Relaxed surfaces of Li3NbS4 (I-43m)

Miller indices refer to the conventional cell with roughly a = 10.3 Å. A slab's termination, or an adsorbate's site, needn't be the most stable one. Unless it was free, the lattice is the bulk crystal's, which may come from another functional.

A (100) slab (24 Li, 8 Nb and 32 S atoms), relaxed in r2SCAN+rVV10:
64
Lattice="10.2637 0 0 0 10.2637 0 0 0 22.6918" pbc="T T F"
S 1.099 1.099 7.275
S 9.164 9.164 7.275
S 6.634 1.162 7.365
S 9.102 3.629 7.365
S 1.162 6.634 7.365
S 3.629 9.102 7.365
S 3.868 3.868 7.48
S 6.396 6.396 7.48
Li 3.83 1.298 7.604
Li 6.58 3.684 7.638
Li 1.298 3.83 7.604
Li 8.966 6.434 7.604
Li 3.684 6.58 7.638
Li 6.434 8.966 7.604
Nb 8.917 1.347 7.837
Nb 1.347 8.917 7.837
Nb 3.736 3.736 9.767
Nb 6.527 6.527 9.767
Li 1.363 1.363 9.862
Li 8.9 8.9 9.862
Li 6.431 1.284 9.965
Li 8.98 3.833 9.965
Li 1.284 6.431 9.965
Li 3.833 8.98 9.965
S 8.997 1.267 10.097
S 3.909 1.429 10.089
S 1.429 3.909 10.089
S 6.294 3.97 10.133
S 3.97 6.294 10.133
S 8.835 6.354 10.089
S 6.354 8.835 10.089
S 1.267 8.997 10.097
S 1.267 1.267 12.595
S 6.354 1.429 12.602
S 8.835 3.909 12.602
S 3.97 3.97 12.559
S 6.294 6.294 12.559
S 1.429 6.354 12.602
S 3.909 8.835 12.602
S 8.997 8.997 12.595
Li 3.833 1.284 12.727
Li 1.284 3.833 12.727
Li 8.98 6.431 12.727
Li 6.431 8.98 12.727
Li 8.9 1.363 12.83
Li 1.363 8.9 12.83
Nb 6.527 3.736 12.925
Nb 3.736 6.527 12.925
Nb 1.347 1.347 14.855
Nb 8.917 8.917 14.855
Li 6.434 1.298 15.088
Li 3.684 3.684 15.054
Li 8.966 3.83 15.088
Li 1.298 6.434 15.088
Li 6.58 6.58 15.054
Li 3.83 8.966 15.088
S 6.396 3.868 15.212
S 3.868 6.396 15.212
S 3.629 1.162 15.327
S 1.162 3.629 15.327
S 9.102 6.634 15.327
S 6.634 9.102 15.327
S 9.164 1.099 15.417
S 1.099 9.164 15.417

A (310) slab (48 Li, 16 Nb and 64 S atoms), relaxed in r2SCAN+rVV10 with the first 61 atoms held:
128
Lattice="10.2637 0 0 -5.1318 16.2283 0 0 0 29.5301" pbc="T T F"
S 1.385 4.813 11.61
Li -1.338 12.922 11.62
Li 3.794 12.916 11.609
S 6.308 4.733 11.65
S -3.893 12.992 11.694
Li 1.338 7.265 12.333
Li 6.47 7.277 12.327
S -1.239 7.377 12.311
S 3.893 7.192 12.403
S -1.239 15.528 12.385
S 3.893 15.343 12.477
Li 1.338 15.443 12.461
Li -3.794 15.455 12.455
S 6.308 1.758 13.138
S 1.239 9.728 13.094
Li 8.935 1.553 13.24
S 1.385 1.678 13.178
Li -1.338 9.804 13.179
Li 3.794 9.798 13.168
Nb 3.687 1.418 13.308
S 6.371 9.82 13.279
Nb -3.687 12.069 13.812
S 3.956 3.989 13.881
Li 1.329 12.136 13.947
S 8.878 4.029 13.961
Li 1.329 4.092 14.086
S -1.385 12.199 14.072
Nb 6.576 4.159 14.221
S 3.956 12.239 14.152
Nb 3.687 14.81 14.726
S 6.371 6.408 14.754
Li -1.329 14.675 14.793
Li -1.338 6.425 14.854
Li 3.794 6.43 14.866
S 1.239 6.501 14.939
S -3.956 14.47 14.896
S 1.385 14.55 14.856
S 9.025 0.7 15.649
Li 1.338 0.785 15.573
Li 6.47 0.774 15.579
S 3.893 0.885 15.556
S 3.893 9.037 15.63
S -1.239 8.852 15.723
Li 1.338 8.963 15.701
Li 6.47 8.952 15.706
S 6.371 3.236 16.34
Li 3.794 3.312 16.425
Li 8.926 3.307 16.413
S 1.385 11.415 16.423
S 6.308 11.495 16.383
S 1.239 3.329 16.525
Li -1.329 11.29 16.486
Nb 3.687 11.155 16.553
Nb 1.445 5.578 17.058
S 3.956 13.726 17.127
Li 6.461 5.645 17.193
S -1.385 13.766 17.207
S 3.746 5.708 17.318
Li 1.329 13.829 17.332
S -1.176 5.748 17.398
Nb -3.687 13.896 17.467
S 3.237 0.77 7.182
S 9.309 0.803 7.224
Li 6.876 1.02 7.675
Nb 1.173 1.188 8.029
Li 3.729 3.122 8.357
S 6.39 3.311 8.383
Li 8.986 3.299 8.424
S 1.217 3.426 8.425
S -1.192 5.999 9.016
S 3.911 5.677 9.216
Li 6.56 5.831 9.337
Li 1.306 5.861 9.319
Li 3.723 0.241 9.748
S 1.093 8.427 9.685
Li 8.978 0.246 9.829
S 6.605 8.321 9.849
S 6.382 0.11 9.904
S 1.203 0.094 10.028
Li 3.863 8.103 10.057
Nb -1.359 8.033 10.15
S -1.107 10.519 10.396
Nb 6.541 2.351 10.501
S 3.649 10.532 10.565
Li 1.286 2.486 10.811
S 8.831 2.518 10.832
S 3.967 2.518 10.874
Li 6.462 10.575 10.878
Nb 1.359 10.565 10.999
Li -1.297 4.984 11.444
Nb 3.702 5.098 11.437
S 1.159 12.855 11.355
Nb -1.325 8.331 17.897
Li 3.869 8.209 17.951
S -3.879 16.135 17.996
S 1.27 16.206 18.045
S 1.101 7.92 18.189
S 6.639 8.018 18.184
Li 3.833 16.03 18.165
Li -1.318 16.088 18.178
Li 1.323 10.466 18.729
Li 6.544 10.477 18.702
S 3.893 2.343 18.805
S 9.02 2.283 18.809
S 3.886 10.603 18.799
Li 1.309 2.444 18.938
Li 6.471 2.4 18.961
S -1.176 10.367 18.985
S 1.085 4.917 19.598
S 6.69 4.854 19.644
S -3.894 12.957 19.585
Li -1.327 13.035 19.594
Li 3.718 13.105 19.601
Nb -1.287 4.347 19.724
Li 4.056 4.651 19.705
S 1.174 13.071 19.841
Nb 1.347 15.365 20.151
Li -3.793 15.335 20.368
S 3.627 15.391 20.683
S -1.082 15.427 20.76
Nb 3.819 1.716 20.989
Li 9.111 1.536 21.241
S 1.543 1.346 21.376
S 6.235 1.27 21.475
Li 6.571 3.721 21.799
Li 1.44 3.764 21.752
S -1.14 3.945 21.985
S 4.019 3.748 22.082
